Relaxed crystal structures

Cr4Se3S3 (R3), relaxed in r2SCAN:
{"group": "R3", "cell": {"a": 6.172, "c": 17.088}, "sites": [["Cr", "3a", 0, 0, -0.0086], ["Cr", "3a", 0, 0, 0.1558], ["Cr", "3a", 0, 0, 0.3409], ["Cr", "3a", 0, 0, 0.6667], ["Se", "9b", 0.006, 0.6584, 0.9145], ["S", "9b", 0.0191, 0.3438, 0.7403]]}

MnCrS2 (Pmmn), relaxed in r2SCAN:
{"group": "Pmmn", "origin": 2, "cell": {"a": 3.619, "b": 5.114, "c": 7.221}, "sites": [["Cr", "2a", 0.25, 0.25, 0.6254], ["Mn", "2a", 0.25, 0.25, 0.1306], ["S", "2b", 0.25, 0.75, 0.1265], ["S", "2b", 0.25, 0.75, 0.6208]]}

CrS (Pbcm), relaxed in HSE06:
{"group": "Pbcm", "cell": {"a": 3.756, "b": 6.008, "c": 5.991}, "sites": [["Cr", "4c", 0.2376, 0.25, 0], ["S", "4d", 0.2505, 0.5699, 0.25]]}

Ni2Cr2S5 (C2/m), relaxed in r2SCAN:
{"group": "I2/m", "cell": {"a": 8.405, "b": 3.467, "c": 10.328, "beta": 104.15}, "sites": [["Ni", "4i", 0.2956, 0, 0.4007], ["Cr", "4i", 0.9017, 0, 0.2076], ["S", "2a", 0, 0, 0], ["S", "4i", 0.3931, 0, 0.2074], ["S", "4i", 0.7804, 0, 0.3928]]}

NiCr2Se2S2 (C2/m), relaxed in r2SCAN:
{"group": "I2/m", "cell": {"a": 6.133, "b": 3.545, "c": 11.438, "beta": 88.36}, "sites": [["Ni", "2a", 0, 0, 0], ["Cr", "4i", 0.9715, 0, 0.2639], ["Se", "4i", 0.335, 0, 0.3685], ["S", "4i", 0.311, 0, 0.8735]]}

NiCr2Se2S2 (C2/m), relaxed in r2SCAN:
{"group": "I2/m", "cell": {"a": 6.139, "b": 3.535, "c": 11.292, "beta": 92.49}, "sites": [["Ni", "2a", 0, 0, 0], ["Cr", "4i", 0.0027, 0, 0.2598], ["S", "4i", 0.3486, 0, 0.3687], ["Se", "4i", 0.3328, 0, 0.8786]]}

NiCr2Se2S2 (C2/m), relaxed in HSE06:
{"group": "I2/m", "cell": {"a": 6.167, "b": 3.538, "c": 11.405, "beta": 92.53}, "sites": [["Ni", "2a", 0, 0, 0], ["Cr", "4i", 0.0002, 0, 0.2595], ["S", "4i", 0.3492, 0, 0.3666], ["Se", "4i", 0.3323, 0, 0.8773]]}
